Relaxed surfaces of Sn3P4 (P-43m)

Miller indices refer to the conventional cell with roughly a = 5.6 Å. A slab's termination, or an adsorbate's site, needn't be the most stable one. Unless it was free, the lattice is the bulk crystal's, which may come from another functional.

A (100) slab (24 P and 18 Sn atoms), relaxed in r2SCAN:
42
Lattice="5.6206 0 0 0 11.2412 0 0 0 31.1418" pbc="T T F"
Sn 2.81 8.431 6.961
P 4.366 6.872 8.357
P 1.254 9.99 8.357
P 3.604 2.045 8.492
P 2.017 3.575 8.492
Sn 0 8.431 9.924
Sn 2.711 0.091 9.982
Sn 0 2.81 10.042
Sn 2.91 5.53 9.982
P 1.261 6.831 11.468
P 4.36 10.031 11.468
P 1.137 1.18 11.647
P 4.484 4.441 11.647
Sn 2.81 8.431 12.736
Sn 2.81 2.81 12.753
P 4.366 1.227 14.009
P 1.254 4.393 14.009
P 4.402 6.867 13.982
P 1.218 9.995 13.982
Sn 2.782 0 15.571
Sn 0 2.81 15.568
Sn 2.838 5.621 15.571
Sn 0 8.431 15.574
P 1.254 6.848 17.132
P 4.366 10.014 17.132
P 1.218 1.247 17.16
P 4.402 4.374 17.16
Sn 2.81 2.81 18.405
Sn 2.81 8.431 18.389
P 4.484 6.8 19.495
P 1.137 10.061 19.495
P 4.36 1.21 19.674
P 1.261 4.41 19.674
Sn 0 8.431 21.099
Sn 0 2.81 21.218
Sn 2.91 5.711 21.159
Sn 2.711 11.151 21.159
P 2.017 7.666 22.65
P 3.604 9.196 22.65
P 1.254 1.251 22.784
P 4.366 4.37 22.784
Sn 2.81 2.81 24.181

A (100) slab (12 P and 9 Sn atoms), relaxed in r2SCAN with the first 10 atoms held:
21
Lattice="5.6206 0 0 0 5.6206 0 0 0 29.9064" pbc="T T F"
P 4.385 1.235 11.525
P 1.235 4.385 11.525
Sn 2.81 2.81 12.761
P 1.235 1.235 13.996
P 4.385 4.385 13.996
Sn 2.81 0 15.571
Sn 0 2.81 15.571
P 4.385 1.235 17.146
P 1.235 4.385 17.146
Sn 2.81 2.81 18.381
Sn 2.81 2.81 6.962
P 1.283 1.283 8.368
P 4.337 4.337 8.368
Sn 2.81 0 9.949
Sn 0 2.81 9.949
P 1.325 1.325 19.726
P 4.295 4.295 19.726
Sn 2.81 0 21.302
Sn 0 2.81 21.302
P 4.831 0.789 22.808
P 0.789 4.831 22.808

A (211) slab (40 P and 30 Sn atoms), relaxed in r2SCAN with the first 28 atoms held:
70
Lattice="9.7351 0 0 0 15.8974 0 0 0 25.753" pbc="T T F"
Sn 6.49 1.987 10.859
Sn 6.49 5.962 10.859
Sn 6.49 9.936 10.859
Sn 6.49 13.91 10.859
P 9.022 2.227 10.998
P 9.022 5.721 10.998
P 9.022 10.176 10.998
P 9.022 13.67 10.998
P 2.532 0 11.729
P 2.532 7.949 11.729
Sn 0 0 12.006
P 2.14 3.974 12.006
Sn 0 7.949 12.006
P 2.14 11.923 12.006
Sn 3.245 1.987 13.154
Sn 3.245 5.962 13.154
Sn 3.245 9.936 13.154
Sn 3.245 13.91 13.154
P 5.777 1.747 13.292
P 5.777 6.202 13.292
P 5.777 9.696 13.292
P 5.777 14.15 13.292
P 9.022 3.974 14.024
P 9.022 11.923 14.024
P 8.63 0 14.301
Sn 6.49 3.974 14.301
P 8.63 7.949 14.301
Sn 6.49 11.923 14.301
P 8.997 15.884 7.119
Sn 6.524 0.801 7.293
Sn 7.293 7.921 7.382
P 1.902 2.96 7.677
P 1.722 5.19 7.713
P 1.753 10.685 7.698
P 1.837 12.931 7.71
P 7.613 3.717 7.803
P 7.653 11.969 7.811
Sn 9.087 5.864 8.433
Sn 9.46 2.006 8.546
Sn 9.152 9.932 8.457
Sn 9.318 13.795 8.503
P 5.98 3.956 9.323
P 5.988 11.93 9.313
P 5.667 7.944 9.492
P 5.49 0.026 9.627
Sn 3.119 4.143 9.586
Sn 3.106 11.761 9.584
Sn 0.066 9.87 15.416
Sn 0.06 13.975 15.425
Sn 9.589 1.964 15.543
Sn 9.597 5.987 15.534
P 2.499 2.127 15.607
P 2.502 5.823 15.609
P 2.547 10.04 15.603
P 2.546 13.801 15.601
P 5.419 0.153 16.528
P 5.417 7.802 16.529
P 5.494 3.975 16.641
P 3.231 3.973 16.66
P 5.539 11.927 16.717
Sn 2.921 8.016 17.208
Sn 6.732 9.713 17.187
Sn 6.737 14.137 17.174
Sn 2.924 15.827 17.204
P 9.055 8.967 17.844
P 8.923 1.172 17.906
P 8.923 6.773 17.896
P 9.056 14.879 17.854
Sn 6.269 1.844 18.279
Sn 6.268 6.105 18.277

A (211) slab (40 P and 30 Sn atoms), relaxed in r2SCAN with the first 28 atoms held:
70
Lattice="9.7351 0 0 0 15.8974 0 0 0 25.753" pbc="T T F"
Sn 6.49 1.987 10.859
Sn 6.49 5.962 10.859
Sn 6.49 9.936 10.859
Sn 6.49 13.91 10.859
P 9.022 2.227 10.998
P 9.022 5.721 10.998
P 9.022 10.176 10.998
P 9.022 13.67 10.998
P 2.532 0 11.729
P 2.532 7.949 11.729
Sn 0 0 12.006
P 2.14 3.974 12.006
Sn 0 7.949 12.006
P 2.14 11.923 12.006
Sn 3.245 1.987 13.154
Sn 3.245 5.962 13.154
Sn 3.245 9.936 13.154
Sn 3.245 13.91 13.154
P 5.777 1.747 13.292
P 5.777 6.202 13.292
P 5.777 9.696 13.292
P 5.777 14.15 13.292
P 9.022 3.974 14.024
P 9.022 11.923 14.024
P 8.63 0 14.301
Sn 6.49 3.974 14.301
P 8.63 7.949 14.301
Sn 6.49 11.923 14.301
P 9.021 0.006 7.122
Sn 6.547 0.83 7.29
Sn 7.28 7.918 7.379
P 1.683 5.194 7.62
P 1.98 2.994 7.745
P 1.748 10.68 7.683
P 1.819 12.933 7.687
P 7.644 3.696 7.806
P 7.608 11.976 7.813
Sn 9.085 5.862 8.425
Sn 9.137 9.934 8.457
Sn 9.3 13.808 8.501
Sn 9.517 2.023 8.556
P 5.996 3.957 9.308
P 5.964 11.929 9.336
P 5.664 7.948 9.493
P 5.504 0.024 9.616
Sn 3.14 4.376 9.594
Sn 3.071 11.768 9.576
Sn 0.063 9.869 15.418
Sn 0.056 13.976 15.426
Sn 9.593 1.964 15.54
Sn 9.6 5.987 15.533
P 2.501 2.125 15.608
P 2.502 5.829 15.609
P 2.546 10.046 15.6
P 2.544 13.796 15.599
P 5.422 0.149 16.532
P 5.421 7.803 16.518
P 5.489 3.975 16.639
P 3.227 3.975 16.661
P 5.544 11.925 16.717
Sn 2.927 8.021 17.209
Sn 6.732 9.714 17.196
Sn 6.737 14.134 17.185
Sn 2.925 15.824 17.205
P 9.06 8.968 17.845
P 8.924 1.168 17.901
P 8.924 6.775 17.892
P 9.061 14.875 17.854
Sn 6.272 1.845 18.28
Sn 6.268 6.107 18.272

A (110) slab (32 P and 24 Sn atoms), relaxed in r2SCAN:
56
Lattice="9.7351 0 0 3.245 9.1784 0 0 0 30.1774" pbc="T T F"
P 1.099 2.46 7.395
P 3.224 3.036 7.686
P 4.553 7.301 7.979
Sn 7.114 7.061 8.197
Sn 9.798 0.284 8.68
P 10.695 6.203 8.851
P 4.021 1.435 8.982
Sn 3.333 5.381 9.045
Sn 6.618 1.899 9.12
Sn 9.703 3.918 9.172
P 7.248 4.605 9.637
P 7.378 6.615 10.791
P 10.371 2.272 11.041
P 7.422 0.284 11.092
Sn 9.88 7.05 11.076
Sn 3.183 2.307 11.195
P 4.333 4.565 11.235
P 3.87 8.122 12.695
P 7.077 3.583 13.016
Sn 6.386 7.8 12.972
Sn 3.145 5.726 13.114
Sn 6.339 1.149 13.168
Sn 9.614 3.461 13.175
P 3.798 1.067 13.326
P 10.368 5.923 13.331
Sn 12.908 9.169 14.935
P 1.036 2.263 15.118
P 3.887 4.297 15.089
P 7.526 6.852 15.06
P 10.377 8.887 15.088
Sn 6.418 4.579 15.242
P 3.878 1.334 16.846
P 10.288 5.656 16.852
Sn 3.094 5.738 17.01
Sn 6.368 8.05 17.002
Sn 6.391 1.136 17.064
Sn 9.631 3.211 17.206
P 3.832 8.172 17.161
P 7.115 3.533 17.482
P 10.823 9.154 18.942
Sn 9.673 6.897 18.982
Sn 3.39 2.461 19.101
P 4.177 4.874 19.086
P 7.126 6.861 19.137
P 0.888 2.025 19.386
P 0.758 0.016 20.54
Sn 6.458 8.507 21.006
Sn 6.578 0.791 21.132
Sn 3.373 6.488 21.057
P 10.511 6.024 21.196
P 4.205 1.613 21.326
Sn 6.553 4.873 21.498
Sn 10.359 2.472 21.98
P 7.798 2.712 22.198
P 9.714 7.625 22.491
P 7.59 7.049 22.783

A (111) slab (32 P and 24 Sn atoms), relaxed in r2SCAN with the first 16 atoms held:
56
Lattice="7.9487 0 0 0 13.7676 0 0 0 27.2602" pbc="T T F"
P 0 4.589 12.525
P 3.974 11.473 12.525
P 1.747 1.009 12.917
P 6.202 1.009 12.917
P 3.974 4.866 12.917
P 2.227 7.892 12.917
P 5.721 7.892 12.917
P 0 11.75 12.917
Sn 3.974 0 13.63
Sn 1.987 3.442 13.63
Sn 5.962 3.442 13.63
Sn 0 6.884 13.63
Sn 1.987 10.326 13.63
Sn 5.962 10.326 13.63
P 0 0 15.77
P 3.974 6.884 15.77
Sn 1.454 13.764 7.472
Sn 6.497 13.766 7.467
Sn 3.972 6.811 7.914
P 0.001 1.954 8.982
P 3.974 2.253 9.31
P 1.954 5.686 9.319
P 5.99 5.684 9.315
P 3.975 9.144 9.261
P 7.947 9.161 9.28
P 2.236 12.426 9.583
P 5.711 12.429 9.577
Sn 7.946 11.489 10.333
Sn 1.996 1.056 10.405
Sn 5.953 1.056 10.403
Sn 3.973 4.584 10.389
Sn 1.994 8.004 10.36
Sn 5.953 8 10.363
P 3.981 0.389 16.117
P 2.235 3.189 16.093
P 5.659 3.193 16.091
P 7.94 6.965 16.144
P 1.895 10.32 16.279
P 6.066 10.272 16.27
Sn 2.029 5.593 16.795
Sn 5.914 5.582 16.814
Sn 7.915 2.386 16.897
Sn 5.923 12.737 16.854
Sn 2.023 12.784 16.908
P 0.01 9.828 17.401
Sn 3.954 8.946 17.565
P 0.063 3.584 19.285
P 1.77 5.032 19.26
P 6.272 5 19.299
P 2.196 12.681 19.419
P 5.668 12.686 19.363
P 5.481 1.032 19.841
Sn 0 11.084 19.817
P 3.933 11.393 19.813
Sn 4.026 3.628 19.862
Sn 3.264 0.932 21.024
